Relaxed structures from a DFT study of interstitial H in amorphous In-Ga-Zn oxide (In:Ga:Zn = 1:2:1)

They can include metastable forms and reference structures, such as a clean host or a free molecule. Learned potentials proposed many of the starting structures, and made any amorphous part.

A periodic cell (Ga36HIn18O99Zn18, charge -1), relaxed in HSE06:
172
Lattice="12.9681 0 0 0 12.9681 0 0 0 12.9681" pbc="T T T"
Ga 11.325 8.405 0.035
Ga 5.757 10.755 0.067
O 0.055 1.523 0.198
O 2.593 7.568 0.234
O 2.192 12.71 0.248
Ga 1.107 6.298 0.279
O 11.589 10.242 0.29
O 4.92 4.918 0.442
Zn 2.898 3.673 0.641
O 12.592 5.013 0.608
O 9.572 8.346 0.613
O 6.793 9.355 0.711
Ga 8.554 9.936 0.71
O 12.856 7.717 0.835
Ga 8.802 6.696 1.048
O 7.207 11.844 1.044
In 11.145 1.391 1.065
O 7.61 3.658 1.125
O 6.964 6.621 1.145
O 4.689 11.905 1.089
O 3.397 1.877 1.185
Ga 1.533 1.167 1.359
O 2.181 5.268 1.397
Zn 3.712 6.472 1.396
O 1.746 10.177 1.363
O 9.126 1.181 1.569
Ga 6.37 4.971 1.624
Ga 0.736 8.866 2.048
Ga 11.232 10.912 2.018
O 11.763 12.615 2.139
Ga 12.861 4.101 2.199
Zn 6.318 8.147 2.232
O 9.409 10.662 2.246
O 1.125 2.731 2.338
Ga 6.052 12.58 2.31
O 6.329 1.452 2.391
Ga 7.933 2.298 2.375
O 11.312 3.045 2.371
In 2.921 11.602 2.38
O 4.539 7.532 2.745
Zn 4.46 1.902 2.798
O 9.126 6.616 2.786
O 1.363 12.922 2.794
O 12.202 9.619 2.904
O 1.65 7.847 3.268
O 4.349 0.008 3.397
O 6.196 4.711 3.404
H 11.235 5.204 3.498
Ga 12.75 0.007 3.84
Ga 3.36 8.412 3.83
O 7.286 8.774 3.81
O 6.769 11.808 3.849
O 8.755 3.009 3.856
O 3.679 3.268 3.872
O 3.507 10.256 3.869
Ga 10.598 2.64 4.035
O 0.417 4.689 3.965
Ga 10.467 6.467 3.95
In 8.381 10.582 4.122
In 1.715 2.996 4.328
Zn 0.562 6.648 4.294
O 11.199 0.97 4.394
Ga 4.883 4.347 4.67
O 11.792 7.551 4.686
Ga 11.755 9.533 4.728
O 12.183 11.505 4.891
O 0.96 1.182 5.035
In 7.804 4.406 5.091
Ga 7.678 7.619 5.138
O 9.923 9.528 5.115
In 5.266 12.404 5.124
O 9.164 6.439 5.346
O 10.92 3.652 5.525
O 6.084 3.25 5.563
O 6.68 6.162 5.704
O 3.293 8.27 5.69
Zn 3.12 10.208 5.869
Zn 10.576 12.755 5.855
O 4.078 5.287 6.059
Ga 2.032 0.378 6.239
O 0.809 6.377 6.25
O 1.77 11.518 6.191
O 8.789 11.568 6.194
In 12.676 4.492 6.266
O 12.758 9.418 6.314
O 1.587 3.579 6.382
O 3.829 0.371 6.484
Zn 2.722 6.7 6.628
O 7.636 8.758 6.63
O 4.969 10.799 6.619
O 6.239 0.468 6.701
O 9.49 1.258 6.702
Ga 0.069 11.167 6.804
Ga 9.185 9.785 6.881
O 8.731 4.19 7.008
Ga 10.134 2.867 7.136
Ga 5.524 5.865 7.115
In 12.358 7.624 7.182
In 5.596 2.491 7.382
In 9.436 6.237 7.397
Zn 5.891 9.221 7.376
O 11.617 12.119 7.421
O 11.477 5.701 7.643
In 8.094 0.132 7.69
O 10.279 8.212 7.684
O 11.971 3.032 7.793
Ga 4.986 12.31 7.782
O 1.246 0.703 7.911
Ga 2.539 3.945 7.887
O 5.245 7.43 7.994
O 6.031 4.51 8.186
O 3.791 2.673 8.366
O 2.64 5.723 8.4
Ga 0.221 2.016 8.711
O 9.126 10.361 8.686
O 0.914 10.975 8.705
O 7.024 1.98 8.849
Zn 10.595 11.738 8.918
O 6.547 12.164 8.931
In 7.8 4.001 9.122
O 3.744 11.952 9.107
Ga 1.955 12.426 9.133
O 9.727 3.066 9.172
Zn 11.12 4.436 9.17
O 12.879 8.161 9.156
O 1.392 3.354 9.301
O 8.896 5.838 9.341
O 5.858 9.518 9.449
O 9.269 0.008 9.56
In 10.224 8.67 9.75
Ga 5.365 7.773 9.815
Ga 0.267 9.823 9.95
Ga 2.879 5.992 10.204
O 11.4 10.392 10.242
In 7.672 10.453 10.223
O 12.266 1.549 10.253
In 3.232 2.474 10.428
O 3.596 7.682 10.425
Zn 4.691 10.871 10.364
O 1.952 0.661 10.507
In 6.493 0.726 10.459
Zn 12.697 6.747 10.479
In 10.149 1.587 10.612
O 4.001 4.621 10.714
O 11.988 4.904 10.747
O 8.409 8.541 10.661
O 6.212 6.648 10.958
Zn 8.224 6.642 11.042
Zn 0.668 4.017 11.161
O 7.085 4.087 11.203
O 4.729 1.304 11.301
O 1.359 6.019 11.308
O 11.277 7.736 11.331
O 1.442 9.628 11.336
O 6.346 11.614 11.433
Ga 0.435 0.751 11.555
Ga 5.533 5.059 11.615
O 12.895 11.96 11.577
O 7.95 1.506 11.738
Ga 2.958 8.723 11.88
Ga 11.119 11.398 11.863
O 2.014 3.039 12.004
O 4.295 9.971 12.025
O 9.105 10.935 12.141
O 10.54 0.182 12.272
O 10.096 3.005 12.27
Ga 8.279 3.353 12.405
Zn 10.969 4.794 12.448
O 9.192 5.656 12.541
Zn 1.223 11.087 12.72
Zn 3.928 0.472 12.826
In 8.536 12.902 12.957

A periodic cell (Ga36HIn18O99Zn18, charge -1), relaxed in r2SCAN:
172
Lattice="12.9681 0 0 0 12.9681 0 0 0 12.9681" pbc="T T T"
O 0.041 1.443 0.136
Ga 11.397 8.389 0.137
Ga 5.81 10.682 0.076
O 2.693 7.565 0.231
Ga 1.215 6.301 0.259
O 2.245 12.617 0.283
O 11.662 10.245 0.372
O 12.735 4.962 0.472
O 5.217 5.213 0.461
O 6.837 9.218 0.648
Zn 2.572 3.566 0.699
O 12.965 7.699 0.844
O 9.658 8.271 0.765
Ga 8.597 9.852 0.772
In 11.114 1.391 1.007
O 3.349 1.848 1.117
O 7.257 11.694 1.104
O 4.726 11.853 1.065
O 7.718 3.63 1.193
Ga 9.197 6.508 1.211
Ga 1.497 1.091 1.311
O 2.303 5.282 1.381
Zn 3.857 6.454 1.354
O 1.762 10.157 1.38
O 9.114 1.064 1.517
Ga 6.547 4.996 1.717
O 7.471 6.566 1.768
Ga 12.773 4.136 2.116
Ga 0.794 8.833 2.088
Ga 11.289 10.931 2.117
O 6.28 1.406 2.205
O 1.08 2.75 2.214
O 11.714 12.673 2.214
O 11.225 3.101 2.252
O 10.554 6.015 2.297
Zn 6.404 8.153 2.256
O 9.466 10.619 2.292
Ga 6.047 12.532 2.29
Ga 7.93 2.154 2.352
In 2.927 11.601 2.369
Zn 4.447 1.901 2.712
O 4.63 7.547 2.735
O 1.341 12.923 2.778
O 12.241 9.571 2.965
O 1.738 7.842 3.303
O 4.333 0.015 3.361
O 6.06 4.598 3.397
O 0.377 4.732 3.826
H 8.718 5.175 3.76
Ga 3.455 8.42 3.834
O 7.336 8.822 3.827
Ga 12.757 0.132 3.856
O 8.689 2.594 3.948
O 3.621 3.169 3.869
O 3.575 10.274 3.884
O 6.773 11.856 3.864
Ga 10.541 2.772 3.954
Ga 10.416 6.019 4.105
In 8.413 10.656 4.153
In 1.637 3.022 4.251
Zn 0.674 6.614 4.287
O 11.339 1.258 4.508
O 11.805 7.231 4.649
Ga 4.794 4.269 4.672
Ga 11.648 9.118 4.66
O 12.123 11.689 4.887
O 1.01 1.208 5.012
In 7.763 4.267 4.978
O 10.888 4.343 4.955
O 9.95 9.567 5.13
In 5.207 12.375 5.107
Ga 7.653 7.699 5.201
O 9.308 6.883 5.342
O 6.03 3.217 5.584
O 3.359 8.271 5.704
Zn 10.653 12.861 5.847
O 6.874 6.146 5.857
Zn 3.088 10.19 5.878
O 4.101 5.329 6.016
O 1.736 11.5 6.126
Ga 2.021 0.363 6.228
In 12.59 4.538 6.227
O 12.726 9.348 6.169
O 8.784 11.558 6.189
O 1.534 3.65 6.308
O 0.844 6.387 6.274
O 3.814 0.379 6.499
Zn 2.752 6.713 6.645
O 4.93 10.791 6.631
Ga 12.94 11.152 6.577
O 6.222 0.439 6.697
O 9.452 1.234 6.71
O 7.62 8.827 6.692
Ga 9.222 9.79 6.903
O 8.791 4.162 6.952
Ga 5.542 5.864 7.099
In 12.373 7.604 7.226
In 9.357 6.272 7.294
In 5.535 2.445 7.394
Ga 10.002 2.781 7.383
O 11.862 2.873 7.416
Zn 5.863 9.246 7.394
O 11.611 12.084 7.427
In 8.072 0.034 7.664
O 11.42 5.687 7.65
O 10.295 8.224 7.697
Ga 4.971 12.304 7.788
O 1.222 0.713 7.882
Ga 2.446 3.941 7.859
O 5.246 7.434 7.983
O 5.975 4.499 8.205
O 3.714 2.679 8.369
O 2.676 5.704 8.402
Ga 0.092 2.023 8.554
O 9.15 10.376 8.705
O 0.95 10.947 8.668
O 7.021 1.987 8.837
Zn 10.615 11.75 8.947
O 6.521 12.144 8.949
In 7.728 4.006 9.142
O 3.739 11.965 9.12
Ga 1.93 12.424 9.103
O 1.225 3.37 9.189
O 12.822 8.193 9.194
O 9.721 3.102 9.252
Zn 10.759 4.79 9.328
O 8.964 5.811 9.327
O 5.882 9.525 9.466
O 9.236 12.966 9.55
Ga 5.413 7.769 9.803
In 10.295 8.66 9.768
Ga 0.296 9.874 9.958
O 12.208 1.499 10.131
Ga 2.936 5.968 10.206
In 7.712 10.42 10.246
O 11.416 10.398 10.263
In 3.225 2.456 10.435
O 3.65 7.662 10.419
Zn 4.724 10.908 10.364
O 1.962 0.642 10.503
In 6.531 0.73 10.463
In 10.119 1.549 10.649
Zn 12.741 6.803 10.551
O 11.954 4.972 10.726
O 8.457 8.496 10.653
O 4.037 4.596 10.783
O 6.305 6.628 10.9
Zn 0.614 4.037 11.044
Zn 8.296 6.644 11.116
O 7.127 4.055 11.226
O 4.741 1.281 11.296
O 1.401 6.018 11.281
O 11.288 7.73 11.419
O 1.457 9.585 11.351
Ga 0.39 0.748 11.452
O 6.43 11.621 11.478
Ga 5.598 5.075 11.619
O 12.931 11.927 11.552
O 8.007 1.505 11.742
O 1.915 3.032 11.924
Ga 3.007 8.716 11.862
Ga 11.156 11.347 11.905
O 4.351 9.96 11.999
O 10.541 0.121 12.248
O 9.154 10.831 12.178
O 10.178 2.973 12.306
Ga 8.363 3.399 12.45
Zn 11.041 4.781 12.48
O 9.198 5.564 12.541
Zn 1.232 11.045 12.723
Zn 3.944 0.416 12.798
In 8.502 12.799 12.914

A periodic cell (Ga36HIn18O99Zn18, charge -1), relaxed in HSE06:
172
Lattice="12.9681 0 0 0 12.9681 0 0 0 12.9681" pbc="T T T"
O 0.043 1.442 0.123
Ga 5.811 10.682 0.074
O 2.685 7.572 0.217
Ga 11.389 8.409 0.156
O 2.259 12.641 0.243
Ga 1.207 6.319 0.263
O 5.23 5.226 0.446
O 11.643 10.265 0.406
O 12.728 4.985 0.467
Zn 2.589 3.571 0.667
O 6.836 9.243 0.696
O 9.659 8.3 0.796
Ga 8.595 9.875 0.802
O 12.957 7.722 0.862
In 11.126 1.384 0.999
O 3.369 1.86 1.117
O 7.252 11.72 1.084
O 4.729 11.851 1.067
O 7.705 3.614 1.172
Ga 9.182 6.537 1.22
Ga 1.519 1.098 1.282
Zn 3.855 6.459 1.331
O 2.302 5.283 1.354
O 1.747 10.176 1.394
O 9.12 1.095 1.475
Ga 6.55 4.99 1.708
O 7.459 6.564 1.786
Ga 12.807 4.129 2.088
Ga 0.77 8.865 2.108
Ga 11.262 10.952 2.146
O 6.292 1.4 2.236
O 1.097 2.741 2.206
O 11.24 3.116 2.203
O 11.69 12.695 2.244
Ga 7.936 2.157 2.35
O 10.513 6.035 2.323
Zn 6.395 8.151 2.291
O 9.444 10.632 2.337
Ga 6.05 12.531 2.288
In 2.941 11.596 2.371
Zn 4.445 1.893 2.729
O 4.611 7.541 2.732
O 1.346 12.907 2.722
O 12.227 9.611 3.007
O 1.706 7.848 3.303
O 6.044 4.531 3.362
O 4.345 12.966 3.374
Ga 12.81 0.163 3.83
O 0.393 4.73 3.794
H 8.686 5.162 3.761
Ga 3.427 8.405 3.823
O 8.729 2.596 3.928
Ga 10.57 2.826 3.91
O 3.624 3.152 3.905
O 7.319 8.813 3.881
O 3.548 10.252 3.862
O 6.775 11.852 3.853
Ga 10.411 6.035 4.12
In 1.641 3.043 4.248
In 8.385 10.639 4.201
Zn 0.647 6.607 4.284
O 11.469 1.384 4.5
Ga 4.805 4.265 4.673
O 11.786 7.244 4.656
Ga 11.62 9.11 4.684
O 10.912 4.371 4.94
O 12.167 11.781 4.922
O 1.113 1.192 4.962
In 7.764 4.25 4.977
In 5.261 12.418 5.117
Ga 7.627 7.652 5.219
O 9.943 9.592 5.18
O 9.285 6.85 5.37
O 6.039 3.218 5.593
O 3.343 8.259 5.688
O 6.785 6.109 5.764
Zn 10.871 0.094 5.895
Zn 3.122 10.191 5.855
O 4.078 5.294 6.026
Ga 2.047 0.342 6.221
In 12.572 4.535 6.25
O 12.693 9.36 6.186
O 1.754 11.483 6.156
O 1.499 3.657 6.307
O 0.818 6.391 6.276
O 8.542 11.416 6.255
O 3.832 0.352 6.504
Zn 2.739 6.705 6.639
O 4.961 10.795 6.611
Ga 12.952 11.154 6.59
O 6.227 0.471 6.713
O 9.461 1.2 6.697
O 7.626 8.677 6.776
O 8.804 4.16 6.935
Ga 9.165 9.74 6.941
Ga 5.528 5.856 7.08
In 12.383 7.614 7.249
In 9.387 6.27 7.317
In 5.548 2.467 7.407
Ga 9.975 2.764 7.382
O 11.841 2.848 7.412
Zn 5.869 9.235 7.383
O 11.63 12.102 7.444
In 8.069 12.957 7.639
O 11.432 5.684 7.666
O 10.309 8.208 7.738
Ga 2.434 3.941 7.848
Ga 4.966 12.296 7.781
O 1.225 0.71 7.858
O 5.218 7.419 7.966
O 6 4.512 8.191
O 3.716 2.696 8.36
O 2.656 5.696 8.405
Ga 0.092 2.012 8.547
O 9.153 10.354 8.74
O 0.934 10.953 8.678
O 7.006 2.009 8.852
Zn 10.61 11.738 8.944
O 6.502 12.153 8.945
O 3.731 11.94 9.107
Ga 1.932 12.42 9.083
O 9.708 3.088 9.239
O 1.212 3.365 9.172
In 7.725 4.008 9.154
O 12.846 8.194 9.201
Zn 10.755 4.766 9.336
O 8.96 5.79 9.321
O 9.24 0.015 9.511
O 5.893 9.502 9.455
Ga 5.405 7.75 9.778
In 10.302 8.673 9.794
Ga 0.299 9.875 9.966
O 12.206 1.485 10.12
Ga 2.933 5.963 10.203
In 7.705 10.384 10.258
O 11.421 10.406 10.274
Zn 4.736 10.891 10.349
In 6.522 0.719 10.438
In 3.226 2.445 10.416
O 3.655 7.651 10.417
O 1.947 0.651 10.467
In 10.125 1.539 10.627
Zn 12.736 6.805 10.562
O 11.948 4.977 10.73
O 8.476 8.495 10.678
O 4.041 4.597 10.774
O 6.305 6.617 10.873
Zn 0.621 4.049 11.03
Zn 8.294 6.639 11.117
O 7.131 4.056 11.229
O 4.738 1.27 11.265
O 1.402 6.021 11.281
O 1.48 9.602 11.339
Ga 0.393 0.738 11.442
O 11.314 7.776 11.431
O 6.441 11.591 11.463
Ga 5.599 5.076 11.608
O 12.93 11.926 11.57
O 7.981 1.47 11.731
O 1.928 3.031 11.899
Ga 3.016 8.715 11.851
Ga 11.162 11.348 11.922
O 4.361 9.954 11.994
O 10.541 0.127 12.234
O 9.163 10.839 12.206
O 10.143 2.976 12.258
Ga 8.325 3.316 12.437
Zn 11.016 4.781 12.481
O 9.216 5.622 12.555
Zn 1.261 11.054 12.718
Zn 3.967 0.433 12.802
In 8.513 12.798 12.908

A periodic cell (Ga36HIn18O99Zn18, charge -1), relaxed in r2SCAN:
172
Lattice="12.9681 0 0 0 12.9681 0 0 0 12.9681" pbc="T T T"
Ga 5.812 10.706 0.091
O 0.064 1.448 0.159
O 2.689 7.588 0.246
Ga 11.377 8.378 0.171
Ga 1.222 6.305 0.25
O 2.282 12.64 0.302
O 12.783 4.934 0.423
O 5.159 5.179 0.444
O 11.633 10.235 0.394
Zn 2.65 3.57 0.7
O 6.831 9.245 0.692
O 9.641 8.253 0.837
Ga 8.596 9.88 0.805
O 12.959 7.69 0.854
In 11.128 1.384 1.013
O 7.677 3.613 1.13
Ga 9.182 6.448 1.15
O 7.286 11.71 1.127
O 4.749 11.871 1.091
O 3.414 1.857 1.152
Ga 1.531 1.107 1.33
O 2.303 5.283 1.375
Zn 3.839 6.454 1.353
O 1.772 10.171 1.388
O 9.129 1.079 1.573
O 7.431 6.536 1.625
Ga 6.51 4.959 1.675
Ga 12.848 4.125 2.071
O 10.583 5.843 2.123
Ga 0.8 8.841 2.074
Ga 11.275 10.925 2.139
O 1.156 2.757 2.226
Zn 6.335 8.07 2.162
O 11.713 12.661 2.22
O 11.322 3.064 2.259
Ga 6.073 12.512 2.334
O 6.336 1.383 2.359
Ga 7.949 2.217 2.354
O 9.458 10.579 2.368
In 2.939 11.613 2.381
Zn 4.479 1.911 2.776
O 4.61 7.544 2.751
O 1.339 12.917 2.782
O 12.241 9.559 2.962
O 1.722 7.856 3.313
H 8.407 8.187 3.263
O 4.342 0.014 3.384
O 6.135 4.547 3.378
O 7.628 8.566 3.699
O 8.752 2.924 3.844
O 0.402 4.774 3.768
Ga 3.432 8.429 3.85
Ga 12.756 0.122 3.861
Ga 10.607 2.784 3.948
O 3.645 3.225 3.879
Ga 10.564 5.957 3.935
O 3.574 10.279 3.907
O 6.689 11.638 3.872
In 1.654 3.071 4.274
Zn 0.646 6.631 4.292
In 8.423 10.628 4.257
O 8.795 6.157 4.354
O 11.307 1.227 4.506
O 11.724 7.235 4.614
Ga 4.841 4.315 4.686
Ga 11.667 9.146 4.668
O 10.949 4.358 4.918
O 12.117 11.655 4.882
O 1.008 1.23 5.003
In 7.766 4.378 5.034
O 9.917 9.386 5.136
In 5.168 12.312 5.123
Ga 7.842 7.46 5.411
O 6.057 3.218 5.571
O 6.525 6.165 5.631
O 3.339 8.263 5.714
Zn 3.054 10.18 5.909
Zn 10.65 12.842 5.86
O 4.002 5.221 6.097
O 12.788 9.334 6.139
O 1.734 11.526 6.131
Ga 2.017 0.394 6.234
O 8.911 11.576 6.169
O 1.482 3.668 6.325
In 12.553 4.583 6.297
O 0.799 6.42 6.265
O 7.535 9.099 6.364
O 3.814 0.402 6.51
Zn 2.716 6.708 6.634
Ga 12.949 11.144 6.589
O 6.237 0.39 6.669
O 9.452 1.223 6.709
O 4.872 10.789 6.666
Ga 9.235 9.793 6.926
O 8.784 4.13 6.96
Ga 5.481 5.864 7.106
In 12.402 7.655 7.304
In 5.543 2.437 7.364
Ga 9.985 2.769 7.4
In 9.292 6.406 7.356
Zn 5.873 9.245 7.363
O 11.613 12.057 7.434
O 11.85 2.903 7.452
In 8.076 0.037 7.682
O 11.389 5.766 7.682
Ga 2.484 3.972 7.826
O 10.421 8.428 7.757
Ga 4.963 12.316 7.802
O 1.211 0.73 7.886
O 5.298 7.45 7.991
O 5.974 4.507 8.189
O 3.726 2.689 8.345
O 2.647 5.739 8.397
Ga 0.11 2.063 8.573
O 9.057 10.419 8.708
O 0.944 10.953 8.673
O 7.027 1.988 8.806
Zn 10.603 11.738 8.948
O 6.505 12.177 8.969
In 7.74 4.025 9.104
O 3.727 11.982 9.133
Ga 1.919 12.437 9.103
O 1.271 3.389 9.197
O 12.934 8.187 9.248
O 9.719 3.096 9.266
Zn 10.751 4.799 9.335
O 8.998 5.791 9.413
O 5.868 9.549 9.458
O 9.252 0.008 9.556
Ga 5.411 7.793 9.813
In 10.26 8.697 9.829
Ga 0.309 9.887 9.982
O 12.226 1.523 10.148
Ga 2.919 5.996 10.195
In 7.673 10.446 10.269
O 11.413 10.412 10.279
In 3.215 2.469 10.407
O 3.643 7.687 10.416
Zn 4.707 10.926 10.376
O 1.961 0.646 10.509
In 6.531 0.776 10.462
Zn 12.717 6.79 10.566
In 10.134 1.556 10.655
O 4.019 4.614 10.747
O 11.972 4.957 10.725
O 8.418 8.515 10.684
O 6.278 6.647 10.928
Zn 0.638 4.043 11.082
Zn 8.269 6.635 11.09
O 7.094 4.043 11.191
O 4.739 1.312 11.292
O 1.405 6.036 11.289
O 11.269 7.738 11.443
O 1.486 9.636 11.369
Ga 0.399 0.763 11.468
O 6.42 11.65 11.503
Ga 5.577 5.067 11.595
O 12.929 11.941 11.585
O 8.016 1.519 11.74
O 1.947 3.027 11.943
Ga 3.013 8.731 11.87
Ga 11.158 11.353 11.93
O 4.37 9.965 12.013
O 9.154 10.842 12.215
O 10.541 0.127 12.265
O 10.189 2.964 12.324
Ga 8.38 3.454 12.403
Zn 11.062 4.759 12.484
O 9.187 5.512 12.488
Zn 1.26 11.082 12.735
Zn 3.975 0.451 12.811
In 8.505 12.838 12.935

A periodic cell (Ga36HIn18O99Zn18, charge -1), relaxed in HSE06:
172
Lattice="12.9681 0 0 0 12.9681 0 0 0 12.9681" pbc="T T T"
Ga 5.817 10.706 0.089
O 0.072 1.446 0.158
O 2.685 7.588 0.232
Ga 11.377 8.393 0.174
Ga 1.221 6.308 0.252
O 2.294 12.64 0.308
O 12.783 4.938 0.43
O 5.181 5.195 0.436
O 11.623 10.244 0.414
Zn 2.647 3.566 0.683
O 6.838 9.267 0.724
O 9.645 8.262 0.841
Ga 8.603 9.892 0.818
O 12.957 7.699 0.852
In 11.14 1.374 1.012
O 7.661 3.603 1.123
Ga 9.173 6.462 1.141
O 7.287 11.734 1.116
O 4.758 11.863 1.098
O 3.423 1.86 1.155
Ga 1.54 1.102 1.329
Zn 3.84 6.459 1.337
O 2.309 5.282 1.356
O 1.755 10.179 1.408
O 9.138 1.099 1.557
O 7.431 6.536 1.637
Ga 6.515 4.961 1.679
Ga 12.868 4.109 2.064
O 10.557 5.831 2.112
Ga 0.786 8.846 2.083
O 1.172 2.749 2.228
Zn 6.337 8.071 2.184
Ga 11.267 10.93 2.161
O 11.71 12.664 2.22
O 11.341 3.05 2.251
Ga 6.08 12.505 2.341
O 6.349 1.373 2.392
Ga 7.952 2.218 2.354
O 9.45 10.583 2.392
In 2.94 11.609 2.383
O 4.598 7.551 2.744
Zn 4.477 1.896 2.785
O 1.343 12.914 2.777
O 12.224 9.556 2.971
O 1.704 7.85 3.31
H 8.401 8.171 3.288
O 6.129 4.539 3.377
O 4.353 12.962 3.389
O 7.629 8.556 3.722
O 8.76 2.935 3.835
O 0.423 4.76 3.754
Ga 3.413 8.421 3.842
Ga 12.763 0.137 3.854
Ga 10.615 2.786 3.937
O 3.65 3.203 3.91
Ga 10.549 5.932 3.918
O 3.548 10.265 3.89
O 6.697 11.64 3.884
In 1.66 3.074 4.279
Zn 0.635 6.614 4.289
In 8.412 10.611 4.277
O 8.792 6.14 4.351
O 11.319 1.24 4.505
O 11.709 7.207 4.58
Ga 4.846 4.308 4.689
Ga 11.637 9.09 4.657
O 10.974 4.352 4.906
O 12.113 11.676 4.858
O 1.032 1.231 4.993
In 7.769 4.374 5.04
O 9.908 9.383 5.149
In 5.196 12.347 5.131
Ga 7.861 7.443 5.432
O 6.063 3.229 5.589
O 6.54 6.156 5.635
O 3.32 8.261 5.702
Zn 3.066 10.19 5.887
Zn 10.651 12.85 5.857
O 4.014 5.233 6.084
O 12.749 9.318 6.123
O 1.716 11.512 6.136
Ga 2.01 0.375 6.233
O 8.897 11.566 6.177
O 1.47 3.691 6.323
In 12.544 4.588 6.312
O 0.775 6.429 6.271
O 7.541 9.088 6.376
O 3.805 0.374 6.504
Ga 12.924 11.131 6.528
Zn 2.704 6.7 6.628
O 4.884 10.802 6.65
O 6.228 0.414 6.686
O 9.445 1.218 6.711
Ga 9.23 9.786 6.939
O 8.793 4.121 6.954
Ga 5.487 5.862 7.097
In 12.402 7.665 7.327
Zn 5.866 9.242 7.347
In 5.553 2.466 7.384
Ga 9.981 2.761 7.403
In 9.304 6.402 7.36
O 11.614 12.031 7.413
O 11.844 2.905 7.459
In 8.072 0.036 7.677
O 11.393 5.773 7.688
Ga 2.468 3.965 7.832
O 10.428 8.438 7.789
Ga 4.956 12.318 7.798
O 1.214 0.733 7.884
O 5.29 7.445 7.979
O 5.993 4.517 8.188
O 3.729 2.7 8.347
O 2.644 5.728 8.399
Ga 0.104 2.053 8.573
O 9.055 10.426 8.719
O 0.958 10.96 8.704
O 7.016 2 8.82
Zn 10.613 11.742 8.942
O 6.507 12.188 8.963
In 7.746 4.024 9.105
O 3.733 11.988 9.134
Ga 1.924 12.44 9.103
O 1.259 3.381 9.191
O 9.716 3.093 9.263
Zn 10.748 4.795 9.339
O 12.952 8.194 9.252
O 8.991 5.781 9.402
O 5.866 9.539 9.445
O 9.272 0.031 9.526
Ga 5.4 7.787 9.796
In 10.263 8.73 9.845
Ga 0.317 9.892 9.991
O 12.22 1.514 10.146
Ga 2.921 5.992 10.195
In 7.658 10.431 10.253
O 11.42 10.43 10.289
In 3.219 2.459 10.405
O 3.643 7.681 10.414
Zn 4.713 10.918 10.37
O 1.951 0.655 10.501
In 6.529 0.772 10.457
Zn 12.716 6.802 10.577
In 10.131 1.557 10.65
O 4.026 4.619 10.747
O 11.965 4.97 10.73
O 8.431 8.532 10.692
O 6.275 6.649 10.908
Zn 0.643 4.057 11.066
Zn 8.267 6.641 11.072
O 7.099 4.048 11.187
O 4.737 1.296 11.276
O 1.406 6.037 11.287
O 11.277 7.774 11.441
O 1.491 9.638 11.376
Ga 0.394 0.76 11.466
O 6.428 11.624 11.489
Ga 5.583 5.075 11.589
O 12.926 11.945 11.609
O 8.005 1.5 11.735
O 1.957 3.035 11.923
Ga 3.016 8.73 11.864
Ga 11.159 11.361 11.947
O 4.374 9.959 12.011
O 9.167 10.859 12.242
O 10.542 0.14 12.261
O 10.168 2.969 12.302
Ga 8.369 3.446 12.4
Zn 11.054 4.757 12.49
O 9.181 5.529 12.487
Zn 1.268 11.083 12.744
Zn 3.987 0.457 12.824
In 8.517 12.846 12.939
